Relaxed structures from a DFT study of the reaction O-H* + ZrCp(NMe2)3 → O-Zr(C5H5)(NMe2)2* + HNMe2 (first ligand exchange) on hydroxylated α-Al2O3(0001), with 15.3 bridging OH per nm²

They can include metastable forms and reference structures, such as a clean host or a free molecule. Learned potentials proposed many of the starting structures, and made any amorphous part.

A slab (Al49C9H37N2O84Zr), relaxed in r2SCAN+rVV10 with the first 35 atoms held:
182
Lattice="12.5758 0 0 -6.2879 10.891 0 0 0 27.5" pbc="T T F"
Al 0.001 0 6
Al 8.085 1.556 6
Al 3.594 3.112 6
Al -0.897 4.668 6
Al 7.187 6.224 6
Al 2.696 7.78 6
Al -1.796 9.335 6
O 11.002 0.59 6.137
O 1.299 1.069 6.137
O 3.871 1.453 6.137
O 6.511 2.146 6.137
O 9.383 2.625 6.137
O -0.621 3.009 6.137
O 2.019 3.702 6.137
O 4.892 4.181 6.137
O 7.464 4.565 6.137
O -2.472 5.258 6.137
O 0.401 5.737 6.137
O 2.972 6.121 6.137
O 5.612 6.814 6.137
O -4.091 7.293 6.137
O -1.519 7.677 6.137
O 1.121 8.369 6.137
O 3.994 8.848 6.137
O 6.565 9.233 6.137
O -3.37 9.925 6.137
O -0.498 10.404 6.137
O 2.074 10.789 6.137
Al 5.391 1.038 7.002
Al 0.899 2.594 7.002
Al 8.984 4.149 7.002
Al 4.492 5.705 7.002
Al 0.001 7.261 7.002
Al -4.491 8.817 7.002
Al 3.594 10.373 7.002
Al 2.696 0.517 7.283
Al 10.779 2.073 7.282
Al 6.29 3.629 7.28
Al 1.797 5.19 7.278
Al -2.694 6.744 7.279
Al 5.39 8.299 7.28
Al 0.899 9.854 7.282
O 4.272 0.07 8.287
O 6.785 0.558 8.281
O 9.599 0.934 8.28
O -0.215 1.624 8.287
O 2.296 2.119 8.287
O 5.105 2.489 8.284
O 7.873 3.172 8.282
O 10.389 3.666 8.283
O 0.615 4.044 8.284
O 3.377 4.728 8.276
O 5.891 5.221 8.276
O 8.703 5.596 8.277
O -1.116 6.289 8.275
O 1.397 6.785 8.272
O 4.211 7.155 8.269
O 6.973 7.843 8.277
O -3.095 8.34 8.274
O -0.289 8.716 8.277
O 2.479 9.404 8.274
O 4.993 9.896 8.275
O -4.777 10.27 8.281
Al 3.598 3.115 9.146
Al -0.898 4.675 9.143
Al 7.192 6.219 9.147
Al 8.086 1.548 9.158
Al 2.698 7.785 9.15
Al -1.801 9.332 9.16
Al 6.284 10.885 9.153
Al 5.387 1.034 9.619
Al 0.899 2.591 9.607
Al 8.984 4.14 9.612
Al 4.501 5.714 9.601
Al -0.002 7.281 9.607
Al -4.498 8.811 9.612
Al 3.586 10.367 9.617
O 2.972 6.342 10.417
O 8.359 0.127 10.466
O 11.186 0.472 10.472
O 1.106 0.962 10.475
O 3.852 1.689 10.475
O 6.694 2.038 10.467
O 9.208 2.52 10.478
O -0.596 3.226 10.499
O 2.186 3.611 10.496
O 4.694 4.081 10.473
O 7.469 4.78 10.458
O -2.281 5.13 10.466
O 0.209 5.633 10.455
O 5.811 6.695 10.451
O 8.306 7.179 10.46
O -1.532 7.892 10.45
O 1.308 8.268 10.45
O 3.81 8.737 10.454
O 6.556 9.442 10.466
O -3.19 9.807 10.466
O -0.696 10.299 10.478
Al 1.81 5.269 11.332
Al 2.687 0.505 11.367
Al 10.789 2.061 11.402
Al 6.295 3.626 11.385
Al -2.69 6.736 11.376
Al 5.377 8.263 11.418
Al 0.896 9.854 11.414
Al 8.07 1.573 11.737
Al 3.576 3.147 11.715
Al -0.905 4.675 11.709
Al 7.174 6.236 11.711
Al 2.674 7.803 11.731
Al -1.811 9.355 11.745
Al 6.245 10.849 11.725
H -0.542 6.813 12.549
O 4.215 7.323 12.51
O 4.03 0.016 12.616
O 6.92 0.468 12.592
H 4.806 0.602 12.649
O 9.618 1.111 12.577
H 0.454 1.907 12.624
O 2.364 2.078 12.622
O 5.094 2.658 12.569
O 7.656 3.099 12.632
O -1.985 3.547 12.634
O 6.032 5.109 12.573
H 3.921 5.286 12.642
O 8.716 5.756 12.569
O -1.294 6.201 12.595
O 1.587 6.668 12.597
O 6.781 7.748 12.626
O -2.937 8.211 12.61
H 7.537 8.357 12.635
O -0.277 8.948 12.575
O 2.283 9.337 12.608
O 5.12 9.752 12.606
H 3.049 9.933 12.632
O -4.763 10.447 12.551
O -0.415 1.486 12.651
H 8.391 3.734 12.664
O 0.677 4.387 12.697
O 3.163 4.67 12.662
H 1.054 3.499 12.799
H -0.013 8.406 13.348
H 6.362 4.854 13.437
H 7.167 0.128 13.455
H 9.765 1.336 13.496
H 2.723 1.766 13.459
H 5.316 2.846 13.48
H -1.601 3.274 13.47
H 8.849 6.055 13.469
H 4.156 7.085 13.469
H -2.56 7.948 13.454
H 5.396 9.422 13.464
H -4.552 10.54 13.478
Zr 1.524 5.794 14.417
H 0.519 2.627 14.65
H 4.447 4.535 14.729
H 1.648 9.06 14.837
N 3.549 6.421 14.989
N 0.257 7.484 14.979
H 5.568 5.854 15.121
H -1.59 6.478 15.1
H -1.686 8.246 15.197
C 0.777 3.416 15.34
C 4.568 5.44 15.323
H 0.037 9.547 15.342
H 3.307 8.481 15.401
C 0.798 8.756 15.446
C -1.092 7.363 15.493
H 2.949 3.092 15.687
H -1.176 4.43 15.657
C 3.808 7.603 15.801
H 4.886 7.822 15.804
C 2.05 3.653 15.895
C -0.12 4.364 15.875
H 4.557 5.153 16.388
H 1.094 8.735 16.507
H -1.145 7.336 16.594
C 1.928 4.721 16.817
C 0.596 5.156 16.807
H 3.506 7.485 16.856
H 2.721 5.142 17.415
H 0.196 5.962 17.4

A slab (Al49C9H37N2O84Zr), relaxed in r2SCAN+rVV10 with the first 35 atoms held:
182
Lattice="12.5758 0 0 -6.2879 10.891 0 0 0 27.5" pbc="T T F"
Al 0.001 0 6
Al 8.085 1.556 6
Al 3.594 3.112 6
Al -0.897 4.668 6
Al 7.187 6.224 6
Al 2.696 7.78 6
Al -1.796 9.335 6
O 11.002 0.59 6.137
O 1.299 1.069 6.137
O 3.871 1.453 6.137
O 6.511 2.146 6.137
O 9.383 2.625 6.137
O -0.621 3.009 6.137
O 2.019 3.702 6.137
O 4.892 4.181 6.137
O 7.464 4.565 6.137
O -2.472 5.258 6.137
O 0.401 5.737 6.137
O 2.972 6.121 6.137
O 5.612 6.814 6.137
O -4.091 7.293 6.137
O -1.519 7.677 6.137
O 1.121 8.369 6.137
O 3.994 8.848 6.137
O 6.565 9.233 6.137
O -3.37 9.925 6.137
O -0.498 10.404 6.137
O 2.074 10.789 6.137
Al 5.391 1.038 7.002
Al 0.899 2.594 7.002
Al 8.984 4.149 7.002
Al 4.492 5.705 7.002
Al 0.001 7.261 7.002
Al -4.491 8.817 7.002
Al 3.594 10.373 7.002
Al 2.696 0.518 7.28
Al 10.781 2.076 7.281
Al 6.289 3.631 7.28
Al 1.796 5.186 7.282
Al -2.694 6.742 7.282
Al 5.391 8.299 7.28
Al 0.898 9.855 7.279
O 4.276 0.066 8.277
O 6.788 0.561 8.277
O 9.597 0.933 8.277
O -0.217 1.623 8.279
O 2.296 2.119 8.279
O 5.107 2.493 8.28
O 7.869 3.178 8.279
O 10.384 3.669 8.282
O 0.614 4.047 8.284
O 3.378 4.733 8.281
O 5.888 5.223 8.281
O 8.7 5.599 8.28
O -1.111 6.287 8.287
O 1.399 6.78 8.28
O 4.206 7.154 8.28
O 6.97 7.843 8.278
O -3.092 8.337 8.275
O -0.284 8.713 8.275
O 2.478 9.401 8.276
O 4.993 9.895 8.275
O -4.774 10.267 8.275
Al 0.004 0.001 9.146
Al 8.085 1.556 9.148
Al 3.594 3.113 9.144
Al 7.187 6.22 9.15
Al 2.695 7.778 9.144
Al -1.796 9.334 9.149
Al -0.899 4.664 9.166
Al 5.388 1.038 9.61
Al 0.903 2.596 9.614
Al 8.984 4.151 9.614
Al 4.485 5.705 9.616
Al -0.003 7.263 9.612
Al -4.492 8.816 9.61
Al 3.59 10.374 9.606
O 3.863 1.674 10.449
O 8.36 0.122 10.46
O 11.183 0.476 10.464
O 1.109 0.957 10.454
O 6.694 2.035 10.467
O 9.197 2.519 10.462
O -0.605 3.233 10.477
O 2.201 3.613 10.477
O 4.693 4.081 10.49
O 7.463 4.785 10.466
O -2.282 5.134 10.476
O 0.218 5.636 10.488
O 2.969 6.33 10.476
O 5.798 6.698 10.464
O 8.299 7.184 10.462
O -1.52 7.904 10.457
O 1.306 8.262 10.457
O 3.808 8.743 10.452
O 6.561 9.451 10.457
O -3.186 9.812 10.461
O -0.683 10.301 10.463
Al 2.692 0.508 11.399
Al 10.78 2.074 11.372
Al 6.291 3.628 11.395
Al 1.769 5.196 11.415
Al -2.691 6.735 11.378
Al 5.393 8.293 11.381
Al 0.899 9.854 11.383
Al 12.554 0.011 11.713
Al 8.064 1.575 11.719
Al 3.572 3.099 11.698
Al 7.164 6.24 11.719
Al 2.678 7.81 11.701
Al -1.819 9.354 11.717
Al -0.876 4.679 11.763
O 2.421 1.998 12.536
O 4.219 7.325 12.543
O 6.943 0.442 12.614
O 9.608 1.101 12.567
O -0.411 1.546 12.612
H 0.355 2.145 12.574
O 5.11 2.646 12.555
O 7.663 3.093 12.632
O -2.028 3.539 12.608
O 6.037 5.106 12.609
O 8.702 5.767 12.582
O -1.324 6.234 12.595
O 1.597 6.689 12.63
H -0.576 6.854 12.636
O 6.766 7.762 12.624
O -2.949 8.223 12.602
H 7.517 8.38 12.645
O -0.276 8.877 12.568
O 2.279 9.328 12.615
O 5.142 9.777 12.609
H 3.029 9.947 12.64
O -4.773 10.421 12.558
O -2.226 10.865 12.625
H 4.797 0.607 12.662
H 8.412 3.712 12.664
O 0.628 4.296 12.729
O 3.128 4.578 12.735
H 3.866 5.218 12.785
H 7.358 0.15 13.429
H -1.596 3.207 13.4
H 6.442 4.817 13.431
H 4.346 7.612 13.447
H -2.556 7.946 13.433
H 5.548 9.483 13.429
H 9.752 1.385 13.47
H 2.628 1.977 13.493
H 5.283 2.791 13.484
H 8.82 6.102 13.472
H 2.105 6.563 13.466
H -0.119 9.173 13.465
H -4.575 10.686 13.456
H -1.724 4.962 14.409
Zr 1.492 4.445 14.565
H 0.732 1.325 14.652
H 4.485 4.799 14.758
H 4.906 6.496 14.89
N 2.828 6.061 15.115
N 2.348 2.574 15.204
C -1.013 4.839 15.207
H 2.17 0.476 15.277
C 4.229 5.72 15.282
H 3.263 8.118 15.296
C 1.541 1.378 15.383
H -0.331 6.922 15.477
H -1.01 2.649 15.61
H 1.587 7.697 15.602
C 2.609 7.349 15.74
C -0.629 3.637 15.83
C -0.258 5.885 15.766
H 4.07 1.674 16.026
C 3.411 2.54 16.193
H 4.029 3.435 16.166
H 4.489 5.591 16.346
H 1.097 1.32 16.39
C 0.337 3.95 16.821
C 0.562 5.334 16.787
H 2.83 7.34 16.821
H 3.018 2.444 17.22
H 1.249 5.875 17.417
H 0.826 3.247 17.478

A slab (Al49C9H37N2O84Zr), relaxed in r2SCAN+rVV10 with the first 35 atoms held:
182
Lattice="12.5758 0 0 -6.2879 10.891 0 0 0 27.5" pbc="T T F"
Al 0.001 0 6
Al 8.085 1.556 6
Al 3.594 3.112 6
Al -0.897 4.668 6
Al 7.187 6.224 6
Al 2.696 7.78 6
Al -1.796 9.335 6
O 11.002 0.59 6.137
O 1.299 1.069 6.137
O 3.871 1.453 6.137
O 6.511 2.146 6.137
O 9.383 2.625 6.137
O -0.621 3.009 6.137
O 2.019 3.702 6.137
O 4.892 4.181 6.137
O 7.464 4.565 6.137
O -2.472 5.258 6.137
O 0.401 5.737 6.137
O 2.972 6.121 6.137
O 5.612 6.814 6.137
O -4.091 7.293 6.137
O -1.519 7.677 6.137
O 1.121 8.369 6.137
O 3.994 8.848 6.137
O 6.565 9.233 6.137
O -3.37 9.925 6.137
O -0.498 10.404 6.137
O 2.074 10.788 6.137
Al 5.39 1.038 7.002
Al 0.899 2.594 7.002
Al 8.984 4.149 7.002
Al 4.492 5.705 7.002
Al 0.001 7.261 7.002
Al -4.49 8.817 7.002
Al 3.594 10.373 7.002
Al 2.694 0.517 7.281
Al 10.78 2.073 7.281
Al 6.291 3.631 7.279
Al 1.797 5.191 7.282
Al -2.695 6.743 7.28
Al 5.389 8.298 7.282
Al 0.9 9.854 7.281
O 4.272 0.07 8.281
O 6.786 0.56 8.276
O 9.598 0.932 8.278
O -0.216 1.625 8.283
O 2.295 2.121 8.286
O 5.106 2.491 8.283
O 7.873 3.174 8.28
O 10.388 3.666 8.282
O 0.615 4.045 8.287
O 3.377 4.729 8.277
O 5.891 5.22 8.276
O 8.703 5.596 8.277
O -1.115 6.29 8.283
O 1.396 6.785 8.279
O 4.208 7.154 8.276
O 6.974 7.843 8.276
O -3.092 8.339 8.274
O -0.286 8.715 8.277
O 2.476 9.401 8.279
O 4.992 9.894 8.275
O -4.777 10.269 8.278
Al 3.596 3.118 9.145
Al 7.19 6.218 9.147
Al -1.798 9.336 9.148
Al 8.088 1.549 9.15
Al -0.9 4.669 9.153
Al 2.698 7.782 9.168
Al 6.285 10.889 9.151
Al 5.386 1.041 9.611
Al 0.901 2.594 9.612
Al 8.986 4.142 9.612
Al 4.496 5.714 9.606
Al -0.003 7.271 9.609
Al -4.499 8.811 9.611
Al 3.589 10.362 9.615
O 2.965 6.332 10.434
O 5.815 6.694 10.445
O 8.359 0.123 10.462
O 11.182 0.472 10.466
O 1.101 0.959 10.466
O 3.85 1.684 10.461
O 6.699 2.036 10.46
O 9.206 2.519 10.474
O -0.597 3.224 10.498
O 2.196 3.619 10.497
O 4.696 4.081 10.477
O 7.468 4.78 10.461
O -2.279 5.126 10.466
O 0.212 5.631 10.47
O 8.31 7.179 10.458
O -1.522 7.906 10.459
O 1.298 8.252 10.475
O 3.795 8.736 10.459
O 6.556 9.443 10.461
O -3.192 9.813 10.459
O -0.69 10.308 10.465
Al 2.677 0.51 11.375
Al 10.788 2.061 11.397
Al 6.298 3.627 11.381
Al 1.8 5.259 11.359
Al -2.684 6.732 11.377
Al 5.374 8.27 11.403
Al 0.903 9.853 11.382
Al 8.067 1.577 11.723
Al 3.58 3.125 11.708
Al -0.891 4.671 11.731
Al 7.174 6.242 11.714
Al -1.824 9.365 11.719
Al 6.242 10.852 11.722
Al 2.657 7.775 11.776
O 5.115 2.632 12.533
O 4.234 7.333 12.49
O 4.039 0.006 12.614
O 6.939 0.452 12.614
H 4.79 0.622 12.641
O 9.607 1.109 12.573
O -0.436 1.476 12.649
O 2.359 2.054 12.565
O 7.654 3.098 12.629
O -1.988 3.542 12.639
O 6.022 5.114 12.582
H 4.022 5.216 12.636
O 8.715 5.753 12.563
O -1.303 6.21 12.574
H -0.545 6.819 12.571
O 6.778 7.754 12.62
O -2.949 8.224 12.595
H 7.531 8.367 12.637
O -0.282 8.9 12.566
O 2.26 9.329 12.63
O 5.108 9.756 12.59
H 3.04 9.91 12.642
O -4.771 10.441 12.556
H 0.421 1.919 12.673
H 8.392 3.729 12.664
O 0.683 4.344 12.71
O 3.231 4.643 12.708
O 1.638 6.607 12.678
H 1.062 3.459 12.825
H 7.353 0.156 13.429
H 4.293 6.991 13.413
H 9.771 1.349 13.485
H 2.633 1.851 13.465
H 5.354 2.741 13.452
H -1.583 3.248 13.459
H 6.346 4.864 13.451
H 8.87 6.011 13.472
H -2.619 7.974 13.46
H -0.109 9.196 13.46
H 5.369 9.426 13.452
H -4.578 10.595 13.48
H -0.714 7.469 14.377
Zr 1.906 5.562 14.458
H 3.301 8.5 14.839
H 4.078 3.19 14.867
N 3.824 6.461 15.006
H 0.918 1.694 15.09
N 2.022 3.498 15.144
H 3.171 1.706 15.175
H 4.969 4.701 15.224
C -0.154 7.007 15.165
H 4.991 8.192 15.247
H -1.152 5.035 15.326
C 3.239 2.785 15.431
H -0.046 3.141 15.359
H 5.882 6.205 15.38
C 3.957 7.853 15.421
C 0.916 2.682 15.587
C 4.918 5.719 15.604
C -0.374 5.704 15.663
H 1.356 8.542 15.667
C 0.936 7.564 15.844
H 3.518 2.802 16.5
H 3.755 8.008 16.492
H 0.937 2.474 16.672
C 0.571 5.475 16.69
H 4.84 5.654 16.702
C 1.394 6.61 16.786
H 0.672 4.579 17.28
H 2.229 6.726 17.46

A slab (Al49C9H37N2O84Zr), relaxed in r2SCAN+rVV10 with the first 35 atoms held:
182
Lattice="12.5758 0 0 -6.2879 10.891 0 0 0 27.5" pbc="T T F"
Al 0.001 0 6
Al 8.085 1.556 6
Al 3.594 3.112 6
Al -0.897 4.668 6
Al 7.187 6.224 6
Al 2.696 7.78 6
Al -1.796 9.335 6
O 11.002 0.59 6.137
O 1.299 1.069 6.137
O 3.871 1.453 6.137
O 6.511 2.146 6.137
O 9.383 2.625 6.137
O -0.621 3.009 6.137
O 2.019 3.702 6.137
O 4.892 4.181 6.137
O 7.464 4.565 6.137
O -2.472 5.258 6.137
O 0.401 5.737 6.137
O 2.972 6.121 6.137
O 5.612 6.814 6.137
O -4.091 7.293 6.137
O -1.519 7.677 6.137
O 1.121 8.369 6.137
O 3.994 8.848 6.137
O 6.565 9.233 6.137
O -3.37 9.925 6.137
O -0.498 10.404 6.137
O 2.074 10.789 6.137
Al 5.391 1.038 7.002
Al 0.899 2.594 7.002
Al 8.984 4.149 7.002
Al 4.492 5.705 7.002
Al 0.001 7.261 7.002
Al -4.491 8.817 7.002
Al 3.594 10.373 7.002
Al 2.695 0.518 7.28
Al 10.78 2.076 7.284
Al 6.288 3.632 7.279
Al 1.795 5.187 7.282
Al -2.692 6.742 7.282
Al 5.391 8.298 7.279
Al 0.898 9.854 7.28
O 4.276 0.067 8.281
O 6.789 0.56 8.272
O 9.595 0.932 8.279
O -0.222 1.62 8.282
O 2.293 2.111 8.277
O 5.1 2.49 8.279
O 7.872 3.178 8.281
O 10.384 3.673 8.281
O 0.612 4.043 8.282
O 3.376 4.732 8.282
O 5.888 5.224 8.275
O 8.704 5.602 8.274
O -1.111 6.29 8.284
O 1.401 6.785 8.279
O 4.208 7.156 8.277
O 6.972 7.843 8.275
O -3.089 8.338 8.278
O -0.281 8.716 8.284
O 2.478 9.404 8.281
O 4.99 9.897 8.278
O -4.773 10.267 8.273
Al 8.081 1.556 9.143
Al 3.58 3.107 9.148
Al 7.193 6.221 9.143
Al -6.285 10.887 9.143
Al -0.894 4.667 9.166
Al 2.698 7.78 9.15
Al -1.795 9.334 9.161
Al 5.383 1.044 9.601
Al 0.876 2.597 9.622
Al 8.999 4.153 9.611
Al 4.485 5.704 9.607
Al 0.004 7.263 9.618
Al -4.484 8.815 9.609
Al 3.59 10.38 9.607
O 7.467 4.802 10.438
O 6.561 9.452 10.44
O 8.359 0.128 10.472
O 11.161 0.478 10.495
O 1.102 0.954 10.453
O 3.865 1.671 10.472
O 6.693 2.035 10.451
O 9.219 2.515 10.467
O -0.629 3.228 10.488
O 2.203 3.586 10.465
O 4.703 4.066 10.469
O -2.284 5.153 10.475
O 0.222 5.632 10.471
O 2.969 6.341 10.463
O 5.8 6.696 10.453
O 8.305 7.192 10.47
O -1.503 7.911 10.474
O 1.317 8.269 10.473
O 3.803 8.739 10.456
O -3.177 9.806 10.464
O -0.679 10.328 10.473
Al 6.297 3.641 11.334
Al 2.669 0.493 11.372
Al 1.803 5.182 11.396
Al -2.681 6.753 11.399
Al 5.395 8.286 11.356
Al 0.9 9.871 11.376
Al 10.75 2.047 11.499
Al 12.546 0.012 11.702
Al 8.138 1.615 11.701
Al 3.568 3.113 11.719
Al -0.913 4.678 11.737
Al 7.167 6.245 11.716
Al 2.671 7.803 11.725
Al -1.771 9.365 11.751
H 3.197 9.893 12.447
O 7.642 3.152 12.519
O 4.217 7.316 12.541
O 5.12 9.761 12.545
O -4.795 10.406 12.547
O -0.408 1.526 12.626
O 2.416 1.994 12.581
H 0.337 2.152 12.634
O 5.122 2.585 12.605
O -2.048 3.566 12.618
H 8.376 3.786 12.573
O 0.635 4.219 12.578
O 3.187 4.634 12.629
O 6.022 5.105 12.589
H 3.94 5.248 12.641
O 8.703 5.776 12.57
O -1.309 6.212 12.63
O 1.553 6.681 12.607
O 6.75 7.762 12.616
O -2.907 8.231 12.621
O -0.212 8.986 12.579
O 2.362 9.41 12.612
O -2.291 10.869 12.631
O 7.041 0.529 12.701
H 4.594 0.729 12.704
H -0.554 6.825 12.664
H 7.495 8.386 12.65
O 9.499 1.176 12.789
H 6.25 1.071 12.85
H 6.43 4.813 13.409
H 5.445 9.473 13.4
H 2.687 1.747 13.466
H 5.281 2.953 13.479
H -1.787 3.25 13.486
H 0.791 4.46 13.49
H 8.861 6.012 13.484
H 1.886 6.426 13.47
H 4.461 7.448 13.456
H -2.52 7.952 13.455
H 0.097 9.308 13.484
H -4.591 10.597 13.462
H 11.66 0.353 14.362
Zr 8.509 0.366 14.491
H 8.888 3.384 14.511
H -1.453 9.426 14.949
H 5.31 0.228 15.048
H 0.184 7.7 14.989
N 0.64 9.765 15.005
H 4.229 8.85 15.061
C 10.984 0.147 15.172
H 7.442 4.127 15.199
H 1.901 8.089 15.159
C 8.177 3.31 15.33
N 7.537 2.014 15.376
C 0.897 8.409 15.446
C -0.715 10.117 15.39
C 4.066 9.817 15.512
C 10.489 1.14 16.034
H 10.755 2.187 16.004
H 8.708 3.525 16.274
H 5.804 2.528 16.488
H 0.801 8.288 16.539
H -0.87 10.078 16.482
C 6.737 1.947 16.581
C 3.203 10.069 16.61
H 6.466 0.925 16.836
C 9.577 0.541 16.927
H 2.589 9.343 17.116
H 7.276 2.368 17.446
H 9.016 1.045 17.698

A slab (Al49C9H37N2O84Zr), relaxed in r2SCAN+rVV10 with the first 35 atoms held:
182
Lattice="12.5758 0 0 -6.2879 10.891 0 0 0 27.5" pbc="T T F"
Al 0.001 0 6
Al 8.085 1.556 6
Al 3.594 3.112 6
Al -0.897 4.668 6
Al 7.187 6.224 6
Al 2.696 7.78 6
Al -1.796 9.335 6
O 11.002 0.59 6.137
O 1.299 1.069 6.137
O 3.871 1.453 6.137
O 6.511 2.146 6.137
O 9.383 2.625 6.137
O -0.621 3.009 6.137
O 2.019 3.702 6.137
O 4.892 4.181 6.137
O 7.464 4.565 6.137
O -2.472 5.258 6.137
O 0.401 5.737 6.137
O 2.972 6.121 6.137
O 5.612 6.814 6.137
O -4.091 7.293 6.137
O -1.519 7.677 6.137
O 1.121 8.369 6.137
O 3.994 8.848 6.137
O 6.565 9.233 6.137
O -3.37 9.925 6.137
O -0.498 10.404 6.137
O 2.074 10.789 6.137
Al 5.391 1.038 7.002
Al 0.899 2.594 7.002
Al 8.984 4.149 7.002
Al 4.492 5.705 7.002
Al 0.001 7.261 7.002
Al -4.491 8.817 7.002
Al 3.594 10.373 7.002
Al 2.695 0.52 7.283
Al 10.781 2.074 7.281
Al 6.289 3.631 7.28
Al 1.799 5.186 7.283
Al -2.694 6.743 7.278
Al 5.389 8.3 7.281
Al 0.9 9.855 7.279
O 4.276 0.068 8.28
O 6.789 0.559 8.276
O 9.599 0.933 8.278
O -0.215 1.621 8.279
O 2.297 2.121 8.29
O 5.108 2.493 8.285
O 7.87 3.177 8.279
O 10.383 3.671 8.276
O 0.62 4.044 8.285
O 3.377 4.727 8.286
O 5.888 5.222 8.28
O 8.698 5.6 8.275
O -1.115 6.289 8.276
O 1.4 6.781 8.276
O 4.204 7.151 8.283
O 6.969 7.844 8.278
O -3.092 8.339 8.275
O -0.283 8.712 8.276
O 2.478 9.401 8.275
O 4.993 9.895 8.276
O -4.774 10.269 8.278
Al 8.088 1.552 9.148
Al -0.896 4.667 9.147
Al 7.185 6.221 9.144
Al -1.794 9.335 9.145
Al 0 0 9.154
Al 3.599 3.11 9.167
Al 2.692 7.781 9.151
Al 5.39 1.04 9.611
Al 0.899 2.597 9.619
Al 8.982 4.146 9.606
Al 4.481 5.706 9.615
Al 0 7.261 9.606
Al -4.496 8.819 9.608
Al 3.592 10.37 9.61
O 3.804 8.736 10.448
O 8.362 0.12 10.461
O 11.186 0.474 10.468
O 1.109 0.963 10.465
O 3.87 1.684 10.463
O 6.702 2.036 10.459
O 9.197 2.519 10.464
O -0.627 3.228 10.458
O 2.211 3.604 10.513
O 4.692 4.092 10.499
O 7.466 4.787 10.46
O -2.293 5.144 10.462
O 0.203 5.632 10.455
O 2.958 6.308 10.481
O 5.802 6.694 10.464
O 8.307 7.186 10.453
O -1.517 7.902 10.459
O 1.309 8.254 10.456
O 6.562 9.455 10.459
O -3.183 9.813 10.46
O -0.679 10.301 10.465
Al 2.695 0.519 11.371
Al 10.78 2.066 11.383
Al 6.295 3.636 11.374
Al 1.76 5.18 11.409
Al -2.689 6.744 11.376
Al 5.389 8.292 11.394
Al 0.912 9.843 11.381
Al 12.55 0.006 11.734
Al 8.063 1.574 11.719
Al -0.935 4.682 11.712
Al 7.186 6.251 11.708
Al 2.7 7.786 11.718
Al -1.812 9.354 11.713
Al 3.579 3.152 11.764
O 5.15 2.634 12.525
O 6.948 0.436 12.617
H 4.843 0.597 12.589
O 9.603 1.1 12.568
O -0.422 1.538 12.63
O 2.431 1.98 12.59
H 0.331 2.155 12.634
O 7.664 3.1 12.63
O 10.524 3.548 12.607
O 0.593 4.231 12.562
O 6.06 5.127 12.62
O 8.717 5.768 12.565
O -1.323 6.215 12.616
H 4.414 6.409 12.613
O 1.548 6.664 12.568
H -0.569 6.83 12.613
O 4.232 7.358 12.567
O 6.791 7.771 12.602
O -2.937 8.227 12.606
H 7.536 8.394 12.622
O -0.274 8.876 12.57
O 2.277 9.306 12.616
O 5.118 9.769 12.585
O -4.76 10.423 12.555
O -2.206 10.882 12.616
H 8.428 3.702 12.652
H 3.043 9.904 12.655
O 3.191 4.546 12.901
H 7.373 0.138 13.426
H 2.776 1.674 13.431
H 5.386 2.819 13.432
H -1.628 3.259 13.42
H 6.498 4.822 13.42
H -2.531 7.936 13.426
H 5.377 9.404 13.435
H 9.77 1.367 13.471
H 0.724 4.551 13.476
H 8.872 6.057 13.464
H 1.741 6.556 13.5
H -0.119 9.169 13.467
H -4.587 10.618 13.474
H 5.506 6.738 14.413
H 4.238 1.318 14.548
Zr 3.118 4.531 14.886
H -0.387 6.362 15.004
H 0.334 2.878 15.116
H -0.909 4.126 15.234
C 4.068 2.051 15.325
N 1.066 4.856 15.278
H 4.903 8.092 15.349
H 6.035 3.106 15.437
H 1.226 6.963 15.431
C 5.076 7.006 15.372
C 0.087 3.826 15.595
C 0.506 6.162 15.612
N 3.841 6.299 15.643
C 5.022 2.986 15.8
H 2.001 1.603 16.001
C 2.904 2.185 16.105
H 5.812 6.809 16.17
H -0.005 3.66 16.679
H 0.211 6.217 16.671
C 4.458 3.657 16.911
C 3.359 6.657 16.965
H 3.019 7.702 16.986
C 3.147 3.175 17.091
H 2.517 6.033 17.274
H 4.944 4.419 17.5
H 4.149 6.556 17.724
H 2.443 3.503 17.842
